Relaxed structures: amorphous SiO2/HfO2 with an oxide layer of 75% Sr and 25% Gd

Each slab has the added oxide between SiO2 below and HfO2 above. Learned potentials melted, quenched and relaxed it. DFT then relaxed only its middle, for up to 12 steps.

A slab (Gd2Hf24O105Si24Sr6), relaxed in r2SCAN:
161
Lattice="10.5 0 0 0 10.5 0 0 0 29" pbc="T T F"
O 8.038 7.598 5.199
O 9.515 9.741 5.221
O 1.297 8.131 5.284
O 1.598 0.231 5.448
O 1.614 5.299 5.401
O 8.597 4.931 5.584
O 2.584 2.646 5.698
O 6.602 9.758 5.677
Si 8.099 9.102 5.828
Si 0.568 9.525 5.782
Si 1.216 6.733 6.125
O 4.185 0.449 6.159
O 0.085 3.268 6.196
Si 1.607 3.85 6.206
Si 8.619 6.443 6.162
Si 2.69 1.112 6.281
O 10.165 6.702 6.564
Si 9.147 3.828 6.66
O 7.977 2.748 6.826
Si 5.559 10.349 6.817
O 8.351 9.051 7.44
O 0.426 9.484 7.408
O 7.773 6.522 7.535
O 2.138 6.81 7.46
O 6.371 1.012 7.564
O 2.039 4.202 7.724
O 2.243 1.185 7.85
O 9.152 0.88 8.026
Si 7.746 1.691 8.021
O 5.19 9.317 8.049
O 9.245 4.48 8.168
Si 9.56 9.828 8.196
Si 2.451 5.575 8.472
Si 8.066 5.465 8.716
O 4.051 5.562 8.718
O 6.657 4.666 8.795
O 4.655 1.976 8.989
Si 3.124 1.428 9.247
O 7.32 2.252 9.493
Si 5.344 5.149 9.595
Si 4.556 9.358 9.564
O 1.549 5.904 9.742
O 3.358 10.401 9.711
O 9.459 9.547 9.797
Si 5.77 2.421 10.086
O 8.588 5.838 10.209
O 2.424 2.327 10.32
O 3.857 8.076 10.271
Sr 0.147 2.599 10.398
O 5.747 6.463 10.408
O 5.837 9.693 10.499
O 5.169 3.861 10.576
Si 1.804 5.879 11.34
Si 4.553 7.068 11.332
Si 9.253 9.743 11.434
O 5.781 1.611 11.476
O 3.428 5.878 11.59
Si 8.506 5.175 11.738
Si 6.186 0.066 11.815
O 10.486 0.232 11.825
O 9.133 3.692 11.837
O 1.25 4.482 11.823
O 7.815 10.398 11.89
O 1.241 7.173 12.127
O 9.378 8.356 12.22
O 7.042 5.265 12.305
O 9.601 5.894 12.81
O 5.061 7.443 12.783
Sr 3.417 3.395 12.851
O 0.979 2.235 12.96
O 2.434 10.473 12.993
Si 10.366 7.361 13.059
O 5.223 10.249 13.075
Si 0.915 0.62 13.18
Hf 0.029 3.918 13.525
Si 3.832 0.133 13.919
Hf 6.09 5.995 13.933
O 3.85 1.652 14.448
O 0.167 0.292 14.537
O 1.577 4.59 14.518
O 4.903 4.561 14.532
O 0.305 7.714 14.519
Sr 2.831 7.46 14.707
O 9.345 3.43 15.017
O 7.753 6.123 14.972
O 3.682 9.726 15.239
O 5.146 6.916 15.437
Gd 9.973 1.382 16.328
O 1.384 2.418 16.429
Hf 8.518 4.899 16.382
Gd 3.142 1.178 16.607
Hf 1.496 4.479 16.58
Hf 4.784 5.161 16.58
O 2.855 5.879 16.615
O 10.433 5.6 16.679
Sr 6.742 8.15 16.67
O 6.618 4.306 16.898
Sr 10.476 8.113 17.433
O 9 10.172 17.387
O 3.757 3.403 17.473
O 1.552 10.298 17.539
O 9.203 3.249 17.699
O 8.211 6.487 17.677
O 5.213 6.622 17.953
O 6.397 10.118 18.077
O 1.365 4.035 18.753
O 3.725 1.095 18.982
Sr 6.934 3.262 19.031
Hf 8.192 10.263 19.211
Hf 3.026 3.212 19.394
O 3.671 8.803 19.377
Hf 2.03 10.165 19.435
Hf 10.156 3.143 19.467
O 8.86 8.414 19.469
O 9.129 1.459 19.609
Hf 8.223 6.514 19.645
Hf 5.16 10.2 19.565
Hf 4.621 6.797 19.743
O 3.816 4.957 19.821
O 9.379 4.933 19.914
O 1.343 1.702 19.995
O 6.467 5.472 20.033
O 1.036 8.65 20.012
O 6.404 1.217 20.092
O 6.159 8.4 20.094
O 2.58 3.281 21.654
O 7.832 3.28 21.657
O 2.583 6.781 21.65
O 7.834 6.779 21.656
O 2.583 10.281 21.651
O 7.833 10.28 21.656
O 0.053 3.281 21.848
O 5.303 3.279 21.848
O 0.054 6.781 21.847
O 5.307 6.779 21.847
O 0.054 10.28 21.844
O 5.305 10.281 21.848
Hf 1.169 1.532 22.135
Hf 6.42 1.531 22.14
Hf 1.168 5.032 22.134
Hf 6.419 5.029 22.138
Hf 1.17 8.531 22.133
Hf 6.421 8.53 22.137
Hf 3.832 3.278 23.238
Hf 9.083 3.28 23.242
Hf 3.833 6.779 23.235
Hf 9.084 6.78 23.24
Hf 3.833 10.279 23.238
Hf 9.085 10.279 23.239
O 2.537 1.532 23.61
O 7.789 1.532 23.615
O 2.536 5.035 23.609
O 7.787 5.032 23.614
O 2.538 8.534 23.607
O 7.788 8.533 23.613
O 4.979 1.53 23.665
O 10.231 1.529 23.662
O 4.978 5.028 23.66
O 10.23 5.031 23.663
O 4.979 8.529 23.66
O 10.231 8.531 23.66

A slab (Gd2Hf24O105Si24Sr6), relaxed in r2SCAN:
161
Lattice="10.5 0 0 0 10.5 0 0 0 29" pbc="T T F"
O 3.55 8.438 5.102
O 6.117 7.909 5.164
O 8.722 7.001 5.335
O 0.806 8.001 5.297
O 2.307 5.9 5.544
Si 2.321 7.546 5.724
O 5.354 0.035 5.761
O 6.654 5.325 5.805
Si 4.986 8.916 5.789
Si 7.18 6.887 5.895
O 6.625 2.439 6.166
Si 10.06 7.42 6.201
O 7.717 10.283 6.63
Si 6.469 0.862 6.686
O 0.992 3.598 6.737
Si 6.401 3.985 6.747
Si 1.484 5.181 6.792
O 0.138 6.085 6.962
O 4.889 4.062 7.317
O 2.421 7.739 7.339
O 9.618 8.591 7.253
O 7.299 7.582 7.38
O 4.834 8.659 7.395
Si 8.091 9.01 7.617
O 7.447 4.266 7.946
O 2.571 5.163 8.018
Si 1.266 2.675 8.072
O 0.709 1.144 8.185
Si 3.432 8.661 8.19
O 2.777 10.134 8.182
O 6.251 1.048 8.311
O 2.889 2.609 8.263
Si 3.678 4.028 8.383
Si 1.602 0.194 9.098
O 8.118 9.209 9.181
O 0.573 3.341 9.374
Si 7.427 4.36 9.556
O 3.643 8.102 9.637
Si 6.411 1.393 9.905
O 4.149 4.291 9.894
O 6.764 2.953 10.075
O 8.911 4.646 10.071
O 6.431 5.511 10.105
O 7.719 0.708 10.624
O 1.335 10.446 10.576
O 5.113 0.772 10.69
Si 10.279 3.97 10.675
Si 7.802 9.576 10.7
Si 5.114 5.076 10.991
O 6.355 9.024 11.133
O 0.788 5.143 11.191
Si 3.475 7.755 11.187
O 4.315 6.421 11.486
O 1.919 7.54 11.572
O 8.973 9.161 11.712
O 9.844 2.975 11.838
Si 5.284 10.071 11.857
O 3.972 9.056 12.047
O 5.474 4.227 12.275
Si 1.057 6.3 12.284
Sr 0.11 0.825 12.61
O 10.122 6.957 12.68
Si 9.191 8.241 13.086
O 5.799 0.123 13.229
Sr 7.646 3.38 13.413
O 1.88 5.958 13.595
O 7.911 7.703 13.831
O 2.141 0.432 13.871
Sr 3.722 4.329 14.011
O 10.121 9.225 14.005
Sr 2.2 8.521 14.216
O 1.709 2.915 14.843
O 9.64 1.637 14.995
Sr 6.25 9.168 15.044
Si 2.346 1.415 15.108
O 5.899 3.327 15.062
O 8.968 4.557 15.277
O 4.702 5.908 15.439
O 3.932 1.63 15.46
Hf 10.428 3.288 15.835
Si 5.414 2.09 15.946
Gd 9.645 6.67 15.877
O 6.546 0.935 16.102
Gd 9.931 10.161 16.124
O 3.646 8.281 16.241
O 0.834 8.242 16.268
O 1.549 0.806 16.401
O 8.238 8.483 16.383
O 0.797 5.132 16.558
Si 4.375 6.884 16.616
Sr 6.812 4.707 17.048
O 5.386 2.595 17.541
O 5.759 7.083 17.495
O 0.298 2.779 17.753
O 3.331 6.35 17.826
O 8.556 6.445 17.905
Hf 2.063 8.381 17.877
O 8.155 2.847 17.962
O 8.549 10.335 18.002
O 6.033 9.833 18.098
Hf 6.963 1.227 18.204
O 2.84 3.09 18.151
Hf 7.368 8.301 18.194
O 3.188 10.141 18.163
Hf 1.747 4.855 18.291
Hf 1.816 1.259 18.446
O 0.673 9.8 18.417
O 0.895 6.901 18.756
O 5.51 4.754 19.267
Hf 9.476 3.021 19.466
Hf 4.405 3.06 19.48
O 0.307 4.599 19.603
Hf 9.635 6.302 19.591
Hf 4.593 6.499 19.628
Hf 4.599 9.912 19.569
O 5.581 1.314 19.698
Hf 9.67 10.246 19.65
O 0.324 1.398 19.822
O 5.811 8.1 19.858
O 3.185 8.207 19.878
O 8.686 8.294 19.863
O 8.278 1.267 20.04
O 3.084 4.862 20.032
O 3.082 1.32 20.054
O 8.39 4.737 20.069
O 4.265 3.022 21.667
O 9.514 3.02 21.666
O 4.266 6.511 21.666
O 9.514 6.516 21.665
O 4.268 10.012 21.661
O 9.52 10.014 21.665
O 1.735 3.015 21.856
O 6.986 3.017 21.86
O 1.736 6.514 21.857
O 6.987 6.514 21.862
O 1.74 10.015 21.864
O 6.991 10.013 21.854
Hf 2.852 1.266 22.146
Hf 8.104 1.266 22.142
Hf 2.855 4.766 22.148
Hf 8.104 4.766 22.148
Hf 2.855 8.264 22.143
Hf 8.107 8.264 22.147
Hf 5.52 10.012 23.245
Hf 0.266 3.015 23.25
Hf 5.517 3.015 23.252
Hf 0.268 6.514 23.251
Hf 5.517 6.513 23.253
Hf 0.267 10.014 23.253
O 4.221 1.267 23.617
O 9.468 1.268 23.618
O 4.222 4.772 23.626
O 9.472 4.772 23.623
O 4.224 8.265 23.616
O 9.474 8.267 23.623
O 1.411 1.266 23.675
O 6.662 1.262 23.667
O 1.415 4.762 23.674
O 6.666 4.761 23.677
O 1.417 8.262 23.673
O 6.667 8.266 23.674

A slab (Gd2Hf24O105Si24Sr6), relaxed in r2SCAN:
161
Lattice="10.5 0 0 0 10.5 0 0 0 29" pbc="T T F"
O 10.174 3.996 5.168
O 0.719 6.55 5.236
O 10.313 9.225 5.329
O 7.575 3.194 5.47
O 2.319 4.42 5.546
O 6.128 1.006 5.646
O 9.475 1.37 5.559
O 4.923 3.544 5.821
Si 0.816 5 5.8
Si 9.132 2.937 5.876
Si 0.765 8.012 5.939
O 2.261 8.677 6
Si 6.217 2.586 6.147
O 4.152 6.164 6.088
Si 10.264 0.127 6.213
O 5.412 8.695 6.223
Si 3.755 4.588 6.319
O 3.888 0.28 6.399
O 1.303 0.606 6.429
Si 5.433 10.312 6.54
Si 2.505 10.096 6.802
Si 4.936 7.294 6.965
O 0.504 5.069 7.398
O 6.242 6.45 7.412
O 9.269 3.171 7.48
O 0.287 7.834 7.484
O 9.679 10.195 7.676
O 6.409 2.52 7.772
O 8.171 8.088 7.833
O 3.454 4.271 7.883
O 6.099 10.469 8.023
Si 9.619 8.668 8.233
Si 9.75 4.507 8.265
O 4.032 7.667 8.269
O 8.523 5.543 8.392
Si 7.463 6.754 8.405
O 2.544 9.824 8.394
Si 6.594 1.3 8.833
O 8.168 1.385 9.317
Si 3.271 8.686 9.317
Si 3.464 3.765 9.434
O 2.105 2.798 9.478
O 10.234 4.129 9.76
O 6.856 7.116 9.828
O 9.914 8.641 9.788
O 4.797 3.08 9.883
O 4.293 9.496 10.23
O 6.076 0.847 10.348
Si 0.778 2.998 10.33
O 2.306 7.955 10.408
O 0.008 1.605 10.549
O 3.059 4.874 10.64
Si 8.88 1.374 10.777
Si 5.326 10.178 11.237
Si 9.592 8.9 11.334
Si 6.976 7.522 11.37
O 8.955 10.385 11.536
O 8.564 7.703 11.741
O 6.282 8.922 11.707
O 8.375 2.485 11.81
O 1.086 3.619 11.832
Sr 5.747 2.718 11.991
Si 2.247 4.821 12.049
Si 1.851 7.83 11.989
O 6.401 6.163 12.057
O 1.355 6.222 12.152
O 0.46 8.723 12.169
O 4.818 0.476 12.509
Sr 9.36 4.919 12.59
O 2.848 8.188 13.174
O 2.959 4.514 13.445
Sr 0.054 1.526 13.553
Si 6.561 5.76 13.639
O 6.547 4.152 13.759
O 7.987 6.444 14.061
O 2.212 1.38 14.456
O 9.983 3.756 14.568
O 5.554 6.561 14.578
Sr 4.083 10.345 14.665
Sr 3.173 6.499 14.955
O 8.125 9.014 15.341
O 7.037 1.071 15.41
O 9.686 0.706 15.628
Gd 2.638 3.068 15.562
Si 8.193 0.066 15.85
Hf 7.16 7.266 15.819
Gd 6.492 3.251 15.858
O 4.385 4.602 16.064
O 4.519 1.831 16.163
O 7.747 5.117 16.25
O 0.421 6.059 16.193
Hf 9.745 4.525 16.316
O 5.476 8.367 16.38
Sr 10.311 8.359 16.839
O 0.639 3.039 17.095
O 8.529 2.88 17.5
O 8.231 7.319 17.514
O 0.994 10.417 17.495
O 8.424 10.415 17.53
Hf 10.129 1.389 17.673
O 3.191 6.717 17.703
O 3.138 3.173 17.914
O 3.724 10.126 17.913
Hf 4.374 4.933 17.982
Hf 4.505 1.552 18.128
O 5.798 3.471 18.211
Hf 4.635 8.241 18.154
O 5.717 6.355 18.456
O 6.249 1.165 19.013
O 0.942 8.338 19.055
Hf 7.521 3.05 19.211
O 0.794 5.016 19.217
Hf 2.018 10.141 19.197
Hf 7.505 6.851 19.263
O 6.209 8.691 19.254
O 0.8 1.52 19.373
Hf 1.761 3.287 19.353
Hf 1.912 6.669 19.36
Hf 7.566 10.147 19.352
O 8.198 4.936 19.665
O 3.321 1.423 19.789
O 8.699 1.427 19.754
O 3.338 4.949 19.793
O 3.347 8.388 19.816
O 8.667 8.469 19.851
O 2.168 3.202 21.413
O 7.419 3.204 21.418
O 2.159 6.688 21.416
O 7.409 6.688 21.418
O 2.166 10.192 21.415
O 7.418 10.192 21.416
O 4.693 3.197 21.61
O 9.942 3.194 21.608
O 4.685 6.696 21.617
O 9.936 6.69 21.612
O 4.689 10.193 21.611
O 9.943 10.189 21.604
Hf 3.578 1.446 21.899
Hf 8.829 1.441 21.898
Hf 3.572 4.945 21.903
Hf 8.819 4.941 21.903
Hf 3.572 8.443 21.903
Hf 8.824 8.439 21.9
Hf 0.91 3.193 22.995
Hf 6.161 3.196 23
Hf 0.905 6.689 22.999
Hf 6.156 6.694 23.003
Hf 0.909 10.189 22.995
Hf 6.159 10.193 22.997
O 2.2 1.445 23.364
O 5.012 1.445 23.425
O 7.452 1.446 23.364
O 10.261 1.439 23.423
O 2.196 4.942 23.373
O 5.005 4.945 23.432
O 7.446 4.945 23.379
O 10.255 4.94 23.429
O 2.197 8.441 23.37
O 5.007 8.448 23.433
O 7.449 8.441 23.368
O 10.257 8.442 23.428

A slab (Gd2Hf24O105Si24Sr6), relaxed in r2SCAN:
161
Lattice="10.5 0 0 0 10.5 0 0 0 29" pbc="T T F"
O 3.506 0.895 5.191
O 6.03 0.002 5.318
O 0.724 1.404 5.341
O 8.492 1.073 5.419
O 3.828 8.836 5.63
Si 4.524 10.298 5.854
Si 2.151 1.126 6.074
Si 9.848 1.529 6.198
O 7.426 4.479 6.247
O 1.508 7.546 6.191
Si 7.138 0.727 6.264
O 4.62 3.964 6.303
O 1.972 4.996 6.4
O 9.909 5.659 6.481
O 9.697 3.078 6.605
Si 2.565 8.672 6.674
O 6.497 2.115 6.834
O 1.912 10.171 6.796
Si 6.124 3.7 6.906
Si 0.924 6.165 6.865
O 2.488 2.455 6.97
Si 3.104 3.962 6.97
Si 8.919 4.444 6.953
O 7.571 10.186 7.447
O 4.598 0.019 7.492
O 9.974 0.565 7.511
O 3.237 8.404 8.149
Si 8.942 10.105 8.33
O 6.092 4.233 8.449
O 3.309 4.565 8.435
O 0.801 6.593 8.434
O 8.658 4.427 8.572
O 9.435 8.549 8.564
Si 4.135 9.627 8.777
Si 4.702 4.653 9.314
O 7.224 6.582 9.294
O 5.444 8.764 9.257
Si 10.393 7.554 9.415
O 8.702 0.306 9.747
O 4.747 6.206 9.724
Si 8.305 5.473 9.768
O 3.483 0.007 9.939
Si 5.903 7.36 9.958
O 9.6 6.395 10.238
O 4.401 3.723 10.588
O 0.728 8.37 10.572
O 8.01 4.576 11.094
Si 8.506 0.446 11.345
O 6.18 7.593 11.474
Si 3.528 0.103 11.565
Sr 1.434 5.386 11.641
O 8.361 1.984 11.813
O 10.482 3.545 11.751
O 7.172 10.177 11.761
O 3.836 1.603 12.04
Si 0.653 9.293 11.965
O 9.892 10.308 11.969
Si 8.917 3.523 12.078
O 2.002 10.234 12.088
Si 4.178 3.227 12.154
O 4.552 9.549 12.209
O 2.823 3.833 12.816
Si 6.116 9.503 12.826
O 5.457 3.652 12.984
Sr 6.733 5.911 13.03
O 0.573 8.343 13.251
O 8.591 3.929 13.598
O 6.774 8.317 13.702
Sr 1.01 2.298 13.769
O 0.592 5.816 13.897
O 2.871 7.242 13.955
O 5.894 0.12 14.059
Si 1.312 7.231 14.259
Sr 6.728 2.423 14.62
Sr 3.223 9.6 15.081
Sr 3.563 4.828 15.225
O 5.831 5.694 15.234
O 0.938 0.305 15.435
O 8.717 0.247 15.478
Gd 6.934 9.352 15.606
Gd 10.106 5.211 15.839
O 4.733 2.737 15.901
O 1.125 3.526 15.913
O 1.022 7.49 15.851
O 8.057 7.231 16.041
Si 7.037 5.91 16.223
O 4.945 8.525 16.175
Si 10.089 0.171 16.293
O 8.031 4.614 16.257
O 10.013 1.401 17.463
O 10.069 9.396 17.478
O 6.687 1.306 17.567
O 2.937 1.427 17.667
O 6.493 6.452 17.712
O 3.057 6.669 17.672
Hf 4.74 2.575 17.804
Hf 1.382 2.763 17.842
O 3.099 3.983 17.766
O 10.041 6.646 17.805
O 2.912 9.197 17.777
O 9.983 3.905 17.893
Hf 1.356 7.796 17.95
O 6.47 3.752 18.017
Hf 4.68 7.948 18.009
O 6.716 9.033 17.959
Hf 8.216 2.687 18.14
Hf 8.314 7.733 18.194
Hf 2.983 0.095 19.25
Hf 10.082 0.041 19.331
Hf 6.537 0.066 19.258
O 4.801 1.107 19.339
Hf 3.078 5.279 19.312
O 1.21 1.197 19.428
Hf 6.405 5.18 19.396
Hf 10.082 5.255 19.378
O 8.335 1.169 19.496
O 1.323 6.41 19.478
O 4.789 6.415 19.514
O 8.231 6.328 19.565
O 1.309 3.888 19.687
O 1.169 9.108 19.674
O 8.498 9.079 19.739
O 4.751 9.161 19.698
O 8.293 3.84 19.8
O 4.714 3.886 19.796
O 3.022 5.024 21.411
O 6.526 5.023 21.407
O 10.037 5.023 21.411
O 3.03 10.272 21.419
O 6.534 10.273 21.42
O 10.035 10.274 21.415
O 3.033 2.496 21.611
O 6.538 2.498 21.608
O 10.036 2.497 21.613
O 3.029 7.748 21.612
O 6.531 7.747 21.603
O 10.03 7.748 21.606
Hf 1.284 3.614 21.899
Hf 4.783 3.613 21.893
Hf 8.287 3.612 21.895
Hf 1.279 8.865 21.899
Hf 4.781 8.865 21.902
Hf 8.282 8.865 21.898
Hf 3.035 1.027 23.002
Hf 6.536 1.03 23.002
Hf 10.036 1.026 23.003
Hf 3.027 6.275 22.996
Hf 6.528 6.277 22.991
Hf 10.029 6.279 22.996
O 1.286 2.176 23.429
O 4.787 2.177 23.422
O 8.285 2.177 23.429
O 1.28 4.985 23.373
O 4.777 4.984 23.361
O 8.28 4.987 23.363
O 1.276 7.427 23.426
O 4.781 7.424 23.424
O 8.277 7.427 23.423
O 1.282 10.234 23.374
O 4.784 10.235 23.375
O 8.289 10.234 23.372

A slab (Gd2Hf24O105Si24Sr6), relaxed in r2SCAN:
161
Lattice="10.5 0 0 0 10.5 0 0 0 29" pbc="T T F"
O 4.682 3.587 5.186
O 3.889 1.062 5.271
O 7.399 4.626 5.298
O 5.248 6.187 5.264
O 4.439 8.883 5.361
O 2.062 2.992 5.623
O 0.279 1.008 5.703
Si 5.783 4.693 5.682
Si 3.622 2.554 5.91
O 9.86 3.636 5.875
O 9.553 6.292 6.032
O 8.658 9.953 5.959
Si 5.192 7.603 6.059
Si 4.602 10.347 6.068
O 6.201 0.14 6.235
Si 0.587 2.57 6.195
Si 8.778 4.847 6.199
O 6.732 8.081 6.336
O 0.325 8.695 6.47
Si 10.162 10.208 6.5
Si 7.301 9.563 6.738
Si 10.303 7.266 7.124
O 5.727 4.439 7.274
O 4.367 7.405 7.429
O 3.867 2.398 7.529
O 4.069 10.345 7.613
O 8.222 4.952 7.745
O 1.017 6.368 7.74
O 0.714 2.523 7.811
O 10.142 0.188 8.054
O 7.586 9.566 8.341
Si 6.739 4.906 8.432
O 9.318 7.638 8.368
Si 4.22 1.172 8.555
Si 10.347 1.604 8.822
Si 4.479 6.776 8.902
O 5.964 6.153 9.049
O 3.251 5.749 9.119
Si 1.72 6.32 9.181
O 9.047 2.384 9.344
Si 8.377 8.573 9.327
O 5.46 0.773 9.562
O 6.839 3.772 9.574
O 3.327 1.536 9.879
O 1.789 7.787 9.867
O 4.55 7.936 10.017
O 0.98 5.23 10.078
O 0.677 1.109 10.161
O 7.224 7.962 10.29
Si 8.15 3.285 10.438
O 9.351 9.147 10.486
O 8.95 4.733 10.621
Si 4.414 0.473 10.904
O 3.147 9.87 10.931
Si 5.817 8.316 11.001
Si 2.331 8.55 11.197
Sr 2.781 3.6 11.287
Si 10.317 5.258 11.254
O 5.623 9.843 11.502
Si 0.592 0.449 11.637
O 10.173 6.831 11.669
O 7.864 2.612 11.822
O 0.842 9.209 11.817
Si 9.752 8.378 11.891
O 4.281 1.395 12.291
O 0.479 4.263 12.301
O 5.672 7.315 12.26
O 2.938 7.603 12.332
O 9.812 0.835 12.448
O 4.038 5.185 12.501
O 1.791 0.98 12.557
Si 4.243 6.709 12.861
Sr 7.489 0.584 13.085
O 8.828 8.625 13.134
Si 3.095 1.366 13.466
Gd 10.421 2.705 13.777
O 2.622 2.828 13.936
O 4.434 6.959 14.431
O 5.902 2.355 14.562
O 3.421 0.358 14.692
O 9.242 4.235 14.792
Sr 7.063 7.509 14.753
O 8.886 1.651 14.925
Sr 4.302 4.321 14.915
O 5.976 9.69 14.924
Hf 7.633 3.233 15.502
O 6.53 5.057 15.561
Hf 5.28 0.822 15.709
Gd 3.512 8.375 15.882
O 2.184 6.688 16.344
Sr 10.171 5.599 16.637
Sr 10.028 0.229 16.748
O 6.925 1.44 16.667
O 8.055 6.794 17.136
O 4.252 1.895 17.281
O 4.773 7.056 17.291
O 1.702 9.418 17.302
O 7.99 4.012 17.358
O 4.581 9.749 17.445
O 1.547 4.355 17.5
O 4.653 4.5 17.524
O 8.197 9.371 17.536
Hf 6.481 5.63 17.618
O 1.175 1.601 17.772
Hf 3.039 5.716 17.849
Hf 2.883 0.533 18.066
Hf 7.179 0.423 18.322
O 8.845 1.434 18.587
O 10.284 7.081 18.648
Hf 8.447 7.977 18.897
Hf 4.66 3.038 19
Hf 1.33 3.14 19.043
Hf 4.822 8.306 19.032
O 6.526 7.131 19.125
O 2.937 7.211 19.148
Hf 1.2 8.41 19.066
Hf 8.156 3.179 19.158
O 6.334 1.961 19.294
O 3.038 1.909 19.487
O 9.987 4.016 19.495
O 6.46 4.46 19.457
O 10.017 9.468 19.538
O 3.006 4.404 19.563
O 6.351 9.613 19.584
O 2.997 9.685 19.584
O 1.216 3.143 21.189
O 4.714 3.143 21.188
O 8.21 3.145 21.191
O 1.225 8.394 21.185
O 4.726 8.393 21.189
O 8.221 8.395 21.185
O 1.218 0.423 21.378
O 4.719 0.421 21.385
O 8.218 0.425 21.382
O 1.219 5.672 21.383
O 4.721 5.672 21.385
O 8.22 5.673 21.384
Hf 2.969 4.559 21.669
Hf 6.468 4.558 21.673
Hf 9.968 4.559 21.671
Hf 2.968 9.809 21.668
Hf 6.469 9.809 21.672
Hf 9.968 9.81 21.664
Hf 1.216 1.894 22.772
Hf 4.715 1.897 22.774
Hf 8.215 1.895 22.775
Hf 1.222 7.147 22.77
Hf 4.723 7.146 22.775
Hf 8.222 7.146 22.772
O 2.964 3.194 23.146
O 6.459 3.191 23.149
O 9.961 3.19 23.145
O 2.973 8.445 23.146
O 6.474 8.442 23.148
O 9.971 8.442 23.137
O 6.467 0.748 23.199
O 9.968 0.748 23.195
O 2.963 0.751 23.194
O 2.971 6.002 23.194
O 6.473 5.998 23.2
O 9.972 6 23.199

A slab (Gd2Hf24O105Si24Sr6), relaxed in r2SCAN:
161
Lattice="10.5 0 0 0 10.5 0 0 0 29" pbc="T T F"
O 6.337 0.711 5.234
O 6.951 3.549 5.164
O 4.456 2.57 5.535
O 8.089 6.135 5.49
O 9.718 8.455 5.547
Si 6.037 2.273 5.676
O 7.079 8.586 5.716
O 1.895 8.942 5.698
O 0.237 0.528 5.841
Si 7.242 4.876 6.137
Si 8.378 7.651 6.082
Si 0.393 9.435 6.14
O 2.039 2.406 6.171
O 3.613 6.975 6.226
O 4.548 9.423 6.206
Si 6.135 9.835 6.155
O 5.799 5.492 6.53
Si 3.227 8.515 6.553
Si 0.662 1.818 6.747
O 9.952 2.892 6.662
Si 3.451 2.865 6.79
O 3.433 4.455 7.073
Si 4.321 5.8 7.096
O 6.229 2.314 7.273
O 8.01 4.345 7.481
O 8.595 7.397 7.669
O 6.647 10.227 7.653
O 0.296 9.447 7.753
Si 8.977 3.139 7.945
O 2.76 8.645 8.127
O 3.767 2.085 8.208
Si 6.831 1.205 8.274
O 0.946 1.65 8.358
O 8.358 1.677 8.376
O 4.397 6.359 8.593
Si 1.286 8.733 8.815
O 0.512 7.299 8.991
Si 9.325 7.447 9.164
O 9.794 3.385 9.354
O 5.933 1.372 9.647
Si 0.708 2.612 9.639
Si 4.351 1.877 9.692
O 1.836 3.731 9.846
O 9.077 6.041 9.992
O 8.939 8.695 10.064
Si 4.436 6.682 10.191
O 1.388 9.533 10.2
O 3.341 0.864 10.454
O 4.348 3.283 10.484
O 3.814 8.058 10.69
O 5.91 6.409 10.803
O 0.75 1.544 10.882
Si 1.901 0.354 11.003
Si 2.969 4.047 10.979
O 3.342 5.64 10.956
Si 9.449 5.984 11.585
Sr 8.072 2.799 11.76
O 9.686 4.479 12.094
O 0.141 6.996 12.081
Gd 2.284 7.73 12.176
Si 6.55 6.02 12.278
O 8.092 6.63 12.329
O 2.567 3.611 12.44
O 6.556 4.403 12.387
Sr 9.001 8.99 12.411
O 1.967 10.232 12.468
O 5.699 6.591 13.519
O 8.445 1.299 13.778
Sr 4.461 4.458 13.765
Sr 0.715 4.33 13.922
O 7.134 9.459 13.95
O 2.454 6.023 13.962
O 2.838 8.504 14.234
Gd 2.026 0.1 14.621
Si 7.394 0.361 14.641
O 0.862 1.975 14.625
O 6.037 1.207 14.927
O 0.037 9.61 15.027
Si 2.562 7.167 15.105
O 4.116 2.88 15.471
Sr 6.252 7.847 15.512
Hf 9.697 1.682 15.551
O 1.096 7.343 15.847
Si 4.802 1.512 15.929
O 3.774 0.239 15.972
O 9.148 3.49 15.957
O 8.923 7.458 15.99
Si 10.29 8.338 16.015
O 8.201 0.24 16.072
O 3.773 6.858 16.153
O 10.2 1.399 17.459
O 5.124 1.568 17.543
O 10.132 8.863 17.608
Sr 3.425 3.679 17.67
O 7.402 5.435 17.809
O 2.305 1.643 17.913
Hf 8.755 3.789 17.937
O 9.95 5.463 17.887
O 4.796 8.895 17.875
O 2.249 8.985 17.904
O 2.2 5.644 17.966
O 7.522 8.838 17.958
O 7.723 1.945 18.085
Hf 3.575 0.085 18.21
Hf 8.707 0.11 18.168
Hf 8.782 7.093 18.165
Hf 3.368 7.301 18.155
O 10.254 3.461 19.235
O 4.99 6.829 19.235
Hf 0.953 1.817 19.349
O 5.16 3.676 19.256
Hf 6.192 1.921 19.394
Hf 0.881 5.316 19.394
Hf 6.135 8.882 19.41
Hf 6.271 5.304 19.506
Hf 0.883 8.911 19.452
O 10.195 0.082 19.594
O 10.224 7.225 19.596
O 5.004 0.206 19.658
O 7.482 0.081 19.845
O 2.273 0.077 19.907
O 2.13 3.626 19.886
O 7.613 3.718 19.891
O 7.496 7.126 19.873
O 2.27 7.267 19.91
O 1.094 1.892 21.525
O 6.343 1.892 21.531
O 1.094 5.393 21.526
O 6.343 5.392 21.532
O 1.095 8.891 21.527
O 6.345 8.891 21.531
O 3.621 1.887 21.727
O 8.87 1.887 21.727
O 3.622 5.387 21.725
O 8.87 5.388 21.726
O 3.623 8.887 21.723
O 8.872 8.886 21.727
Hf 2.51 0.137 22.01
Hf 7.759 0.136 22.016
Hf 2.509 3.637 22.01
Hf 7.758 3.637 22.015
Hf 2.509 7.137 22.009
Hf 7.758 7.137 22.015
Hf 5.094 1.886 23.116
Hf 10.347 1.886 23.111
Hf 5.093 5.386 23.115
Hf 10.346 5.387 23.112
Hf 5.094 8.885 23.114
Hf 10.347 8.885 23.113
O 1.141 0.141 23.483
O 3.949 0.136 23.538
O 6.39 0.139 23.488
O 9.201 0.136 23.539
O 1.141 3.638 23.482
O 3.949 3.638 23.538
O 6.39 3.639 23.489
O 9.201 3.637 23.538
O 1.142 7.14 23.484
O 3.948 7.137 23.537
O 6.39 7.14 23.489
O 9.201 7.136 23.54
